Relaxed point defects in CaMoO4 (I41/a)

Each is one defect in a periodic cell, named by the atoms that it adds and removes. Nearby atoms may have rearranged, and its site needn't be the most stable one. Unless it was free, the lattice is the bulk crystal's, which may come from another functional.

Ca in place of one O atom (Ca11Mo10O39, charge +3, atomic moments summing to 0.9 μB), loosely relaxed in r2SCAN:
60
Lattice="-7.8397 -2.6132 5.6913 -7.8397 -2.6132 -5.6913 2.6132 -7.8397 5.6913" pbc="T T T"
O -6.032 -2.738 -3.223
O -7.174 -5.174 -2.333
Ca -5.326 -6.498 -1.43
Mo -7.832 -3.863 -1.36
O -3.797 -4.881 -0.559
O -6.557 -8.38 -0.489
O -9.046 -4.616 -0.325
O -6.552 -3.151 -0.306
O -3.848 -2.159 0.339
O -11.892 -5.845 0.417
O -3.681 -7.455 0.537
O -9.04 -7.294 0.52
O -6.54 -5.721 0.489
O -1.288 -0.652 0.663
Ca -4.776 -4.075 1.273
Ca -10.448 -9.103 1.417
Ca -10.605 -4.086 1.353
Mo -2.741 -1.305 1.428
Ca -5.2 -9.202 1.472
Mo -13.096 -6.611 1.478
Mo -7.781 -6.508 1.479
Mo -2.503 -6.684 1.564
Ca -0.337 -3.774 1.629
Ca -7.479 -3.105 1.866
O -8.779 -10.486 2.34
O -12.241 -7.813 2.448
O -6.926 -7.735 2.415
O -8.551 -5.142 2.398
O -1.611 -7.922 2.462
O -2.21 -2.614 2.524
O -3.452 -5.434 2.554
O -5.273 -2.424 2.856
O -4.252 -7.884 3.237
O -9.54 -7.766 3.206
O -6.038 -5.011 3.176
O -0.807 -5.395 3.306
O -11.21 -5.319 3.267
O -6.053 -10.453 3.403
O -11.402 -10.329 3.447
Mo -4.99 -6.34 3.822
Mo -10.671 -11.725 4.212
Ca -7.967 -9.254 4.18
Mo -10.43 -6.601 4.197
Mo 0.124 -6.631 4.211
Ca -2.565 -9.202 4.273
Ca -2.55 -4.026 4.436
Ca -7.871 -4.152 4.632
O -9.154 -11.222 5.012
O -6.356 -7.252 4.993
O -11.867 -12.591 5.209
O -1.053 -7.45 5.241
O -3.926 -5.828 5.214
O -9.228 -5.881 5.287
O -6.422 -9.803 6.233
O -9.162 -8.482 6.24
O -6.548 -4.857 6.32
O -3.919 -8.447 6.402
Mo -5.646 -8.201 6.368
O -6.174 -7.539 7.892
O -6.687 -10.427 8.985

Ca in place of one O atom (Ca11Mo10O39, charge +1, atomic moments summing to 0.9 μB), loosely relaxed in r2SCAN:
60
Lattice="-7.8397 -2.6132 5.6913 -7.8397 -2.6132 -5.6913 2.6132 -7.8397 5.6913" pbc="T T T"
O -6.069 -2.71 -3.234
O -7.069 -5.24 -2.367
Mo -7.82 -3.868 -1.525
Ca -5.307 -6.485 -1.347
O -3.779 -4.778 -0.538
O -6.593 -8.354 -0.434
O -9.086 -4.517 -0.358
O -6.503 -3.196 -0.432
O -9.173 -7.348 0.418
O -3.866 -7.319 0.449
O -11.896 -5.77 0.469
O -3.805 -2.092 0.459
O -6.666 -5.704 0.615
O -1.309 -0.518 0.561
Ca -10.384 -9.099 1.349
Ca -4.854 -3.985 1.305
Ca -5.205 -9.136 1.434
Ca -10.731 -3.998 1.39
Mo -7.903 -6.699 1.483
Mo -13.092 -6.586 1.499
Mo -2.597 -6.592 1.453
Ca -7.761 -3.709 1.452
Mo -2.618 -1.273 1.486
O -8.719 -10.507 2.429
O -7.005 -7.931 2.386
O -1.839 -7.896 2.4
O -12.232 -7.826 2.424
O -3.346 -5.268 2.396
O -8.766 -5.408 2.467
O -1.848 -2.535 2.479
O -11.486 -10.612 3.089
O -9.578 -7.846 3.237
O -4.42 -7.68 3.214
O -6.088 -5.076 3.221
O -4.529 -2.632 3.225
O -6.047 -10.381 3.313
O -0.83 -5.384 3.278
O -11.296 -5.294 3.291
Mo -10.561 -11.793 4.127
Mo -5.252 -6.41 4.14
Mo -10.404 -6.563 4.164
Mo 0.107 -6.586 4.192
Ca -7.78 -9.157 4.308
Ca -2.626 -9.148 4.31
Ca -2.593 -3.909 4.297
Ca -7.911 -4.061 4.548
O -11.792 -12.587 5.109
O -9.321 -11.013 5.12
O -6.491 -7.197 5.116
O -1.116 -7.382 5.187
O -4.025 -5.653 5.162
O -9.215 -5.834 5.258
O -3.776 -8.192 6.106
O -9.142 -8.483 6.186
O -6.25 -9.737 6.341
O -6.536 -4.749 6.256
Mo -5.092 -8.658 7.208
Ca -7.892 -6.576 7.181
O -6.167 -7.678 8.263
O -6.866 -10.514 8.972

Ca in place of one O atom (Ca11Mo10O39, charge -1, atomic moments summing to 0.9 μB), loosely relaxed in r2SCAN:
60
Lattice="-7.8397 -2.6132 5.6913 -7.8397 -2.6132 -5.6913 2.6132 -7.8397 5.6913" pbc="T T T"
O -6.125 -2.72 -3.28
O -6.984 -5.309 -2.462
Mo -7.822 -3.903 -1.714
Ca -5.326 -6.467 -1.307
O -6.465 -3.218 -0.578
O -3.754 -4.759 -0.524
O -9.137 -4.568 -0.507
O -6.678 -8.32 -0.326
O -3.747 -2.108 0.441
O -9.253 -7.327 0.459
O -3.882 -7.303 0.483
O -11.914 -5.741 0.468
O -1.296 -0.504 0.504
O -6.57 -5.696 0.654
Ca -7.797 -3.767 1.17
Ca -4.918 -3.967 1.314
Ca -10.422 -9.114 1.365
Ca -5.239 -9.1 1.446
Ca -10.676 -3.956 1.376
Mo -7.897 -6.726 1.489
Mo -13.105 -6.587 1.466
Mo -2.611 -6.569 1.468
Mo -2.571 -1.266 1.46
O -8.705 -10.513 2.387
O -1.857 -7.89 2.387
O -12.243 -7.818 2.396
O -3.372 -5.261 2.408
O -1.75 -2.508 2.45
O -6.931 -7.857 2.509
O -8.759 -5.321 2.461
O -11.437 -10.439 3.183
O -6.096 -10.363 3.23
O -4.469 -2.623 3.225
O -9.571 -7.811 3.253
O -4.381 -7.719 3.287
O -0.908 -5.356 3.283
O -11.312 -5.287 3.289
O -6.029 -5.113 3.29
Mo -10.582 -11.776 4.081
Mo -10.379 -6.524 4.178
Mo -5.246 -6.454 4.2
Mo 0.084 -6.529 4.205
Ca -2.647 -9.174 4.326
Ca -2.576 -3.851 4.317
Ca -7.719 -9.177 4.374
Ca -7.905 -4.037 4.411
O -11.81 -12.546 5.081
O -9.326 -11 5.08
O -1.155 -7.343 5.178
O -6.47 -7.222 5.21
O -4.012 -5.686 5.211
O -9.168 -5.813 5.266
O -9.176 -8.461 6.18
O -3.768 -8.32 6.2
O -6.522 -4.736 6.181
O -6.369 -9.76 6.368
Ca -7.805 -6.652 7.182
Mo -5.054 -8.785 7.36
O -6.232 -7.899 8.462
O -6.966 -10.513 9.033

Ca in place of one Mo atom (Ca11Mo9O40, charge -4), loosely relaxed in r2SCAN:
60
Lattice="-7.8397 -2.6132 5.6913 -7.8397 -2.6132 -5.6913 2.6132 -7.8397 5.6913" pbc="T T T"
O -5.971 -2.58 -3.283
O -7.127 -4.956 -2.106
Ca -5.341 -6.484 -1.423
Mo -8.006 -3.697 -1.146
O -3.902 -4.657 -0.459
O -6.593 -8.315 -0.371
O -9.107 -4.949 -0.384
O -6.579 -2.981 -0.296
O -3.952 -7.279 0.432
O -3.818 -2.047 0.388
O -1.27 -0.562 0.432
O -9.119 -7.367 0.52
O -11.786 -5.699 0.52
O -6.503 -5.758 0.595
Ca -10.462 -9.146 1.296
Ca -10.443 -3.921 1.296
Ca -5.226 -9.147 1.42
Mo -7.828 -6.586 1.446
Mo -13.076 -6.482 1.446
Mo -2.664 -6.545 1.394
Mo -2.56 -1.297 1.392
Ca -5.224 -3.911 1.542
O -8.613 -10.425 2.245
O -1.837 -7.87 2.246
O -3.448 -5.255 2.321
O -1.779 -2.587 2.318
O -7.093 -7.874 2.408
O -12.328 -7.741 2.451
O -8.578 -5.328 2.451
O -6.637 -2.649 2.762
O -11.393 -10.502 3.132
O -6.056 -10.514 3.214
O -4.395 -7.781 3.214
O -1.028 -5.267 3.224
O -4.197 -2.574 3.223
O -9.716 -7.825 3.299
O -11.188 -5.244 3.298
O -5.94 -5.501 3.587
Mo -10.678 -11.928 3.984
Mo 0.226 -6.365 3.986
Ca -7.89 -9.263 4.265
Ca -2.561 -9.032 4.265
Mo -10.451 -6.534 4.266
Ca -7.723 -3.969 4.266
Ca -2.612 -3.92 4.265
Mo -5.057 -6.758 4.547
O -9.418 -11.047 4.944
O -1.032 -7.246 4.947
O -9.16 -5.797 5.232
O -11.699 -12.589 5.317
O -3.96 -5.504 5.308
O -6.483 -7.474 5.4
O -6.567 -10.349 5.767
O -3.883 -7.945 5.767
O -9.245 -8.409 6.082
O -6.562 -4.695 6.285
Ca -5.227 -9.146 7.11
Ca -7.839 -6.543 7.235
O -6.428 -7.805 8.457
O -6.899 -10.405 8.825

Ca in place of one Mo atom (Ca11Mo9O40, charge -3, atomic moments summing to 0.9 μB), loosely relaxed in r2SCAN:
60
Lattice="-7.8397 -2.6132 5.6913 -7.8397 -2.6132 -5.6913 2.6132 -7.8397 5.6913" pbc="T T T"
O -5.973 -2.586 -3.29
O -7.123 -4.958 -2.11
Ca -5.336 -6.474 -1.415
Mo -7.991 -3.692 -1.17
O -3.902 -4.658 -0.459
O -6.583 -8.319 -0.375
O -9.112 -4.917 -0.388
O -6.584 -2.945 -0.311
O -3.944 -7.282 0.437
O -3.823 -2.047 0.387
O -1.278 -0.56 0.438
O -9.115 -7.353 0.506
O -11.793 -5.719 0.502
O -6.509 -5.744 0.585
Ca -10.449 -9.128 1.34
Ca -10.448 -3.939 1.33
Ca -5.228 -9.147 1.419
Mo -7.828 -6.577 1.444
Mo -13.078 -6.491 1.447
Mo -2.655 -6.545 1.394
Mo -2.568 -1.296 1.393
Ca -5.206 -3.919 1.499
O -8.627 -10.432 2.256
O -1.824 -7.865 2.253
O -3.435 -5.262 2.335
O -1.797 -2.583 2.335
O -7.091 -7.864 2.403
O -12.325 -7.746 2.452
O -8.578 -5.323 2.452
O -6.622 -2.655 2.757
O -11.423 -10.506 3.15
O -6.053 -10.502 3.216
O -4.402 -7.796 3.217
O -0.998 -5.263 3.226
O -4.234 -2.582 3.227
O -9.714 -7.825 3.299
O -11.187 -5.244 3.297
O -5.944 -5.492 3.58
Mo -10.679 -11.907 4.014
Mo 0.228 -6.381 4.009
Ca -7.896 -9.256 4.256
Ca -2.548 -9.039 4.253
Mo -10.45 -6.534 4.266
Ca -7.733 -3.979 4.278
Ca -2.609 -3.923 4.265
Mo -5.081 -6.761 4.516
O -1.036 -7.251 4.949
O -9.41 -11.045 4.951
O -9.161 -5.797 5.235
O -11.713 -12.584 5.314
O -3.954 -5.544 5.306
O -6.479 -7.506 5.382
O -6.572 -10.358 5.774
O -3.876 -7.93 5.772
O -9.24 -8.408 6.08
O -6.556 -4.709 6.277
Ca -5.229 -9.144 7.111
Ca -7.856 -6.537 7.204
O -6.436 -7.8 8.451
O -6.864 -10.399 8.84

Mo in place of one O atom (Ca10Mo11O39, charge +2), loosely relaxed in r2SCAN:
60
Lattice="-7.8397 -2.6132 5.6913 -7.8397 -2.6132 -5.6913 2.6132 -7.8397 5.6913" pbc="T T T"
O -6.078 -2.795 -3.244
O -7.012 -5.334 -2.373
Mo -7.92 -3.943 -1.705
Ca -5.272 -6.562 -1.422
O -6.53 -3.173 -0.556
O -3.792 -4.775 -0.483
O -9.25 -4.548 -0.498
O -6.625 -8.272 -0.377
O -3.927 -7.289 0.449
O -9.114 -7.235 0.52
O -11.874 -5.779 0.497
O -3.754 -2.114 0.516
O -1.321 -0.456 0.501
O -6.737 -5.553 0.599
Mo -7.865 -3.65 0.806
Ca -10.42 -9.134 1.372
Ca -5.189 -9.11 1.407
Mo -2.628 -6.542 1.401
Ca -4.933 -3.965 1.432
Ca -10.779 -3.946 1.445
Mo -13.086 -6.641 1.466
Mo -2.562 -1.23 1.481
Mo -7.896 -6.567 1.565
O -8.598 -4.942 2.261
O -8.687 -10.466 2.418
O -12.218 -7.87 2.419
O -7.02 -7.825 2.392
O -1.908 -7.837 2.374
O -3.354 -5.268 2.401
O -1.673 -2.388 2.54
O -11.433 -10.711 3.095
O -9.474 -7.541 3.157
O -6.037 -10.336 3.257
O -4.443 -7.785 3.323
O -6.063 -5.3 3.292
O -0.857 -5.297 3.313
O -4.42 -2.655 3.31
O -11.24 -5.231 3.369
Mo -10.503 -11.83 4.185
Mo 0.074 -6.508 4.234
Ca -7.803 -9.158 4.312
Ca -2.603 -9.127 4.296
Mo -10.415 -6.495 4.281
Mo -5.242 -6.537 4.288
Ca -2.597 -3.936 4.295
Ca -7.865 -3.967 4.376
O -11.751 -12.593 5.163
O -9.331 -10.958 5.169
O -6.485 -7.363 5.245
O -1.197 -7.275 5.222
O -3.971 -5.75 5.255
O -9.172 -5.738 5.279
O -9.179 -8.412 6.123
O -3.87 -8.418 6.182
O -6.497 -4.797 6.172
O -6.411 -9.97 6.267
Ca -7.793 -6.659 7.162
Mo -5.008 -9.078 7.33
O -6.17 -8.06 8.309
O -7.019 -10.486 9.045

Mo in place of one O atom (Ca10Mo11O39, charge +4), loosely relaxed in r2SCAN:
60
Lattice="-7.8397 -2.6132 5.6913 -7.8397 -2.6132 -5.6913 2.6132 -7.8397 5.6913" pbc="T T T"
O -6.142 -2.931 -3.15
O -7.045 -5.344 -2.352
Mo -7.701 -3.837 -1.703
Ca -5.244 -6.546 -1.389
O -3.74 -4.8 -0.566
O -14.389 -4.823 -0.451
O -9.14 -4.444 -0.536
O -6.57 -8.232 -0.399
O -6.45 -3.087 -0.433
O -3.925 -7.297 0.431
O -3.794 -2.089 0.445
O -9.011 -7.151 0.512
O -11.905 -5.776 0.534
O -6.708 -5.479 0.708
Mo -7.89 -3.698 0.826
Ca -4.819 -3.96 1.3
Ca -10.333 -9.065 1.373
Ca -5.172 -9.127 1.398
Mo -2.62 -6.555 1.377
Ca -10.818 -3.915 1.418
Mo -2.614 -1.218 1.45
Mo -13.082 -6.691 1.475
Mo -7.842 -6.598 1.657
O -8.58 -4.842 2.238
O -7.022 -7.956 2.346
O -8.755 -10.509 2.444
O -12.164 -7.885 2.41
O -1.94 -7.848 2.384
O -3.332 -5.263 2.357
O -1.833 -2.458 2.454
O -9.368 -7.424 3.095
O -6.015 -10.361 3.247
O -11.224 -5.188 3.348
O -4.61 -2.806 3.31
O -4.476 -7.764 3.386
O -6.291 -5.572 3.43
O -0.824 -5.293 3.352
Mo -10.577 -11.917 4.186
Mo -10.394 -6.455 4.232
Ca -7.835 -9.281 4.289
Ca -2.542 -9.066 4.324
Mo 0.072 -6.491 4.303
Ca -2.588 -3.888 4.259
Mo -5.237 -6.594 4.425
Ca -7.909 -3.959 4.473
O -9.372 -11.008 5.111
O -3.942 -5.665 5.178
O -1.176 -7.284 5.299
O -9.184 -5.726 5.28
O -6.304 -7.657 5.545
O -9.14 -8.459 6.116
O -3.827 -8.191 6.136
O -6.422 -10.055 6.225
O 1.277 -8.275 6.202
O -6.438 -4.932 6.165
Mo -5.242 -8.724 7.025
Ca -7.962 -6.59 7.181
O -6.132 -7.79 8.193
O -3.732 -8.364 8.702
O -6.964 -10.358 9.027

Mo in place of one O atom (Ca10Mo11O39, charge +6), loosely relaxed in r2SCAN:
60
Lattice="-7.8397 -2.6132 5.6913 -7.8397 -2.6132 -5.6913 2.6132 -7.8397 5.6913" pbc="T T T"
O -6.198 -2.925 -3.128
O -6.907 -5.289 -2.67
Mo -7.774 -3.885 -2.064
Ca -5.214 -6.51 -1.402
O -8.994 -4.404 -0.633
O -3.752 -4.745 -0.531
O -6.644 -3.322 -0.535
O -6.565 -8.182 -0.435
O -14.325 -4.868 -0.402
O -3.912 -7.258 0.388
O -9.029 -7.08 0.61
O -11.885 -5.783 0.591
O -3.775 -2.074 0.562
O -6.718 -5.51 0.837
Mo -7.92 -3.837 0.798
Ca -10.368 -9.12 1.344
Ca -5.116 -9.049 1.294
Mo -2.636 -6.518 1.369
Ca -4.837 -3.961 1.363
Mo -13.072 -6.719 1.477
Ca -10.868 -3.838 1.501
Mo -2.565 -1.169 1.475
Mo -7.84 -6.681 1.802
O -8.614 -4.685 2.236
O -7.041 -8.109 2.26
O -8.728 -10.478 2.437
O -12.099 -7.866 2.407
O -2.01 -7.806 2.407
O -3.347 -5.247 2.375
O -1.561 -2.287 2.581
O -6.038 -10.343 3.021
O -9.248 -7.307 3.218
O -0.8 -5.23 3.348
O -4.56 -7.801 3.403
O -11.21 -5.135 3.424
O -4.522 -2.826 3.358
O -6.49 -5.717 3.46
Mo -10.538 -11.951 4.216
Ca -7.847 -9.288 4.334
Ca -2.572 -9.044 4.321
Mo -10.386 -6.386 4.324
Mo 0.068 -6.45 4.298
Ca -2.593 -3.964 4.287
Mo -5.305 -6.639 4.452
Ca -7.908 -3.924 4.474
O -9.339 -11.01 5.117
O -3.97 -5.736 5.17
O -1.213 -7.247 5.257
O -9.234 -5.623 5.409
O -6.318 -7.724 5.575
O -9.153 -8.434 6.1
O 1.2 -8.189 6.13
O -6.361 -4.951 6.093
O -3.874 -8.35 6.162
O -6.456 -10.124 6.282
Mo -5.279 -8.823 7.084
Ca -7.942 -6.655 7.109
O -6.085 -7.748 8.168
O -3.736 -8.473 8.709
O -6.933 -10.265 8.98

Mo in place of one O atom (Ca10Mo11O39, charge -2), loosely relaxed in r2SCAN:
60
Lattice="-7.8397 -2.6132 5.6913 -7.8397 -2.6132 -5.6913 2.6132 -7.8397 5.6913" pbc="T T T"
O -6.214 -2.733 -3.258
O -6.956 -5.268 -2.464
Mo -7.833 -3.877 -1.691
Ca -5.286 -6.553 -1.413
O -9.165 -4.686 -0.575
O -6.466 -3.096 -0.617
O -3.772 -4.783 -0.428
O -6.682 -8.271 -0.283
O -6.551 -5.624 0.34
O -3.717 -2.114 0.443
O -3.956 -7.335 0.478
O -9.212 -7.223 0.543
O -11.951 -5.738 0.517
O -1.289 -0.472 0.502
Mo -7.719 -3.929 0.791
Ca -10.452 -9.12 1.387
Mo -2.625 -6.577 1.382
Mo -7.85 -6.459 1.415
Ca -10.63 -3.892 1.393
Ca -5.289 -9.06 1.483
Mo -13.156 -6.593 1.491
Ca -4.919 -3.92 1.478
Mo -2.549 -1.247 1.467
O -8.711 -10.452 2.333
O -1.856 -7.871 2.333
O -8.799 -5.006 2.313
O -12.261 -7.845 2.381
O -3.358 -5.307 2.392
O -1.695 -2.483 2.443
O -6.916 -7.534 2.575
O -11.487 -10.481 3.197
O -6.17 -10.339 3.284
O -4.379 -7.817 3.33
O -9.627 -7.735 3.262
O -11.353 -5.299 3.324
O -0.871 -5.245 3.333
O -4.353 -2.665 3.321
O -6.007 -5.149 3.356
Mo -10.602 -11.843 4.112
Mo -5.286 -6.548 4.221
Mo 0.078 -6.471 4.231
Ca -7.838 -9.129 4.302
Ca -2.609 -9.107 4.311
Mo -10.442 -6.515 4.255
Ca -7.878 -3.983 4.282
Ca -2.605 -3.92 4.316
O -9.334 -10.906 5.03
O -11.856 -12.583 5.112
O -1.226 -7.239 5.18
O -9.144 -5.768 5.203
O -3.994 -5.81 5.207
O -6.476 -7.359 5.264
O -9.127 -8.41 6.177
O -6.521 -4.768 6.161
O -3.733 -8.503 6.318
O -6.246 -10.055 6.444
Ca -7.749 -6.689 7.188
Mo -4.868 -9.14 7.512
O -6.205 -8.121 8.407
O -7.058 -10.508 9.117

Mo in place of one O atom (Ca10Mo11O39, charge +3, atomic moments summing to 0.8 μB), loosely relaxed in r2SCAN:
60
Lattice="-7.8397 -2.6132 5.6913 -7.8397 -2.6132 -5.6913 2.6132 -7.8397 5.6913" pbc="T T T"
O -6.16 -2.867 -3.239
O -7.01 -5.332 -2.386
Mo -7.874 -3.912 -1.736
Ca -5.275 -6.517 -1.365
O -6.525 -3.097 -0.556
O -14.394 -4.801 -0.505
O -3.78 -4.782 -0.493
O -9.198 -4.584 -0.524
O -6.58 -8.271 -0.391
O -3.933 -7.298 0.449
O -9.045 -7.207 0.515
O -11.901 -5.785 0.527
O -3.768 -2.126 0.499
O -1.336 -0.456 0.492
O -6.676 -5.54 0.629
Mo -7.861 -3.628 0.762
Ca -10.344 -9.072 1.402
Ca -5.196 -9.116 1.406
Mo -2.622 -6.55 1.384
Ca -4.912 -3.981 1.4
Ca -10.788 -3.944 1.435
Mo -13.103 -6.675 1.468
Mo -2.589 -1.225 1.467
Mo -7.85 -6.549 1.588
O -8.579 -4.904 2.23
O -8.721 -10.493 2.433
O -12.2 -7.871 2.423
O -7.031 -7.849 2.409
O -1.926 -7.844 2.378
O -3.33 -5.266 2.375
O -1.713 -2.404 2.505
O -9.468 -7.533 3.149
O -6.076 -10.338 3.247
O -0.819 -5.302 3.344
O -4.506 -2.733 3.32
O -4.458 -7.762 3.383
O -6.149 -5.466 3.417
O -11.238 -5.226 3.358
Mo -10.55 -11.877 4.182
Ca -7.857 -9.221 4.294
Ca -2.559 -9.107 4.308
Mo -10.416 -6.492 4.266
Mo 0.06 -6.517 4.296
Ca -2.57 -3.895 4.288
Mo -5.204 -6.572 4.419
Ca -7.896 -3.967 4.4
O -9.372 -10.969 5.142
O -3.895 -5.689 5.196
O -1.189 -7.302 5.29
O -9.16 -5.747 5.26
O -6.283 -7.632 5.541
O -9.155 -8.425 6.122
O -3.782 -8.209 6.129
O -6.435 -4.924 6.127
O -6.454 -10.033 6.261
Mo -5.213 -8.705 7.02
Ca -7.916 -6.595 7.179
O -6.115 -7.843 8.244
O -3.659 -8.279 8.704
O -7.016 -10.417 9.036

Mo in place of one O atom (Ca10Mo11O39, charge +1, atomic moments summing to 0.9 μB), loosely relaxed in r2SCAN:
60
Lattice="-7.8397 -2.6132 5.6913 -7.8397 -2.6132 -5.6913 2.6132 -7.8397 5.6913" pbc="T T T"
O -6.103 -2.779 -3.275
O -7.002 -5.345 -2.402
Mo -7.878 -3.923 -1.748
Ca -5.279 -6.555 -1.395
O -6.482 -3.158 -0.619
O -3.802 -4.779 -0.468
O -9.226 -4.561 -0.544
O -6.64 -8.271 -0.356
O -9.191 -7.258 0.52
O -3.923 -7.287 0.463
O -11.886 -5.753 0.484
O -3.749 -2.123 0.493
O -1.315 -0.464 0.486
O -6.722 -5.529 0.666
Mo -7.837 -3.694 0.753
Ca -10.428 -9.135 1.383
Ca -5.199 -9.095 1.413
Mo -2.624 -6.54 1.419
Ca -4.956 -3.973 1.437
Ca -10.703 -3.925 1.445
Mo -13.089 -6.626 1.45
Mo -2.558 -1.239 1.464
Mo -7.927 -6.632 1.592
O -8.604 -4.979 2.238
O -8.68 -10.484 2.414
O -12.233 -7.854 2.415
O -1.89 -7.838 2.376
O -3.35 -5.264 2.417
O -6.971 -7.832 2.459
O -1.674 -2.419 2.493
O -11.393 -10.644 3.129
O -6.056 -10.337 3.231
O -9.521 -7.637 3.2
O -4.409 -7.767 3.323
O -11.251 -5.266 3.345
O -6.032 -5.261 3.336
O -0.867 -5.304 3.315
O -4.424 -2.62 3.295
Mo -10.494 -11.794 4.192
Mo 0.061 -6.507 4.248
Ca -7.792 -9.169 4.328
Ca -2.592 -9.125 4.293
Mo -10.424 -6.521 4.276
Mo -5.236 -6.535 4.294
Ca -7.866 -3.974 4.336
Ca -2.585 -3.913 4.316
O -11.765 -12.566 5.142
O -9.317 -10.94 5.186
O -1.206 -7.285 5.233
O -6.471 -7.36 5.266
O -9.164 -5.759 5.254
O -3.976 -5.739 5.265
O -9.184 -8.402 6.138
O -3.86 -8.393 6.165
O -6.5 -4.787 6.159
O -6.481 -9.978 6.313
Ca -7.797 -6.663 7.161
Mo -5.053 -9.045 7.274
O -6.179 -8.07 8.345
O -7.047 -10.502 9.076

Mo in place of one O atom (Ca10Mo11O39, charge +5, atomic moments summing to 0.8 μB), loosely relaxed in r2SCAN:
60
Lattice="-7.8397 -2.6132 5.6913 -7.8397 -2.6132 -5.6913 2.6132 -7.8397 5.6913" pbc="T T T"
O -6.17 -2.916 -3.176
O -7.061 -5.332 -2.408
Mo -7.618 -3.78 -1.827
Ca -5.231 -6.495 -1.349
O -3.729 -4.792 -0.565
O -9.084 -4.515 -0.612
O -6.554 -8.159 -0.369
O -14.344 -4.879 -0.36
O -6.428 -3.08 -0.448
O -3.889 -7.33 0.414
O -3.818 -2.044 0.418
O -8.965 -7.145 0.497
O -11.874 -5.789 0.526
Mo -7.866 -3.86 0.66
O -6.667 -5.466 0.767
Ca -10.32 -9.016 1.336
Ca -4.76 -3.919 1.302
Ca -5.177 -9.121 1.399
Mo -13.076 -6.689 1.445
Mo -2.608 -6.566 1.376
Mo -2.644 -1.182 1.435
Ca -10.799 -3.907 1.452
Mo -7.849 -6.642 1.713
O -8.658 -4.876 2.159
O -8.83 -10.508 2.442
O -7.054 -8.03 2.357
O -12.151 -7.843 2.415
O -1.909 -7.827 2.408
O -3.329 -5.281 2.355
O -1.922 -2.48 2.4
O -9.36 -7.41 3.076
O -6.096 -10.388 3.217
O -11.261 -5.164 3.349
O -4.654 -2.838 3.349
O -4.506 -7.793 3.403
O -6.423 -5.679 3.45
O -0.777 -5.256 3.364
Mo -10.585 -11.955 4.244
Mo -10.415 -6.437 4.204
Ca -2.601 -3.916 4.237
Ca -7.874 -9.289 4.284
Ca -2.543 -9.014 4.333
Mo 0.111 -6.438 4.328
Mo -5.291 -6.638 4.443
Ca -7.913 -3.953 4.447
O -9.345 -11.046 5.119
O -9.209 -5.708 5.242
O -3.984 -5.694 5.166
O -1.146 -7.268 5.287
O -6.295 -7.729 5.567
O -9.129 -8.468 6.116
O -6.421 -4.955 6.15
O 1.269 -8.259 6.186
O -3.834 -8.2 6.223
O -6.287 -10.134 6.424
Ca -8.016 -6.566 7.138
Mo -5.215 -8.671 7.173
O -6.109 -7.556 8.129
O -3.862 -8.476 8.775
O -6.806 -10.197 9.012

Mo in place of one O atom (Ca10Mo11O39, charge +7, atomic moments summing to 0.9 μB), loosely relaxed in r2SCAN:
60
Lattice="-7.8397 -2.6132 5.6913 -7.8397 -2.6132 -5.6913 2.6132 -7.8397 5.6913" pbc="T T T"
O -6.113 -2.891 -3.231
O -7.139 -5.317 -2.454
Mo -7.473 -3.675 -2.056
Ca -5.2 -6.42 -1.321
O -9.022 -4.56 -0.702
O -3.722 -4.762 -0.561
O -6.503 -3.194 -0.453
O -6.603 -8 -0.288
O -14.261 -4.933 -0.238
O -3.832 -7.37 0.381
O -11.805 -5.848 0.414
O -3.841 -2 0.366
O -8.996 -7.109 0.576
Mo -7.944 -4.048 0.596
O -6.678 -5.481 0.828
Ca -10.353 -9.055 1.302
Mo -13.028 -6.714 1.333
Ca -4.751 -3.876 1.298
Ca -5.174 -9.094 1.354
Mo -2.599 -6.568 1.384
Ca -10.868 -3.951 1.436
Mo -2.662 -1.158 1.395
Mo -7.846 -6.734 1.81
O -8.685 -4.806 2.141
O -7.08 -8.172 2.329
O -2.028 -2.52 2.328
O -8.89 -10.521 2.411
O -12.129 -7.79 2.385
O -1.852 -7.785 2.436
O -3.354 -5.302 2.365
O -6.177 -10.495 3.1
O -9.308 -7.363 3.132
O -11.288 -5.136 3.336
O -4.797 -2.775 3.322
O -4.527 -7.895 3.408
O -0.675 -5.208 3.381
O -6.579 -5.834 3.461
Mo -10.429 -6.383 4.212
Ca -2.623 -3.964 4.197
Mo -10.602 -11.928 4.328
Ca -7.922 -9.314 4.262
Ca -2.543 -8.949 4.36
Mo -5.367 -6.764 4.442
Mo 0.197 -6.353 4.359
Ca -7.858 -3.95 4.445
O -9.275 -11.085 5.131
O -1.095 -7.215 5.223
O -4.066 -5.837 5.224
O -9.244 -5.627 5.241
O -6.303 -7.845 5.548
O -9.131 -8.461 6.123
O 1.235 -8.203 6.107
O -6.43 -4.973 6.126
O -3.864 -8.461 6.486
O -6.056 -10.218 6.588
Ca -8.096 -6.536 7.078
Mo -5.268 -8.684 7.484
O -6.038 -7.247 7.936
O -6.382 -9.828 8.981
O -4.014 -8.381 9.015
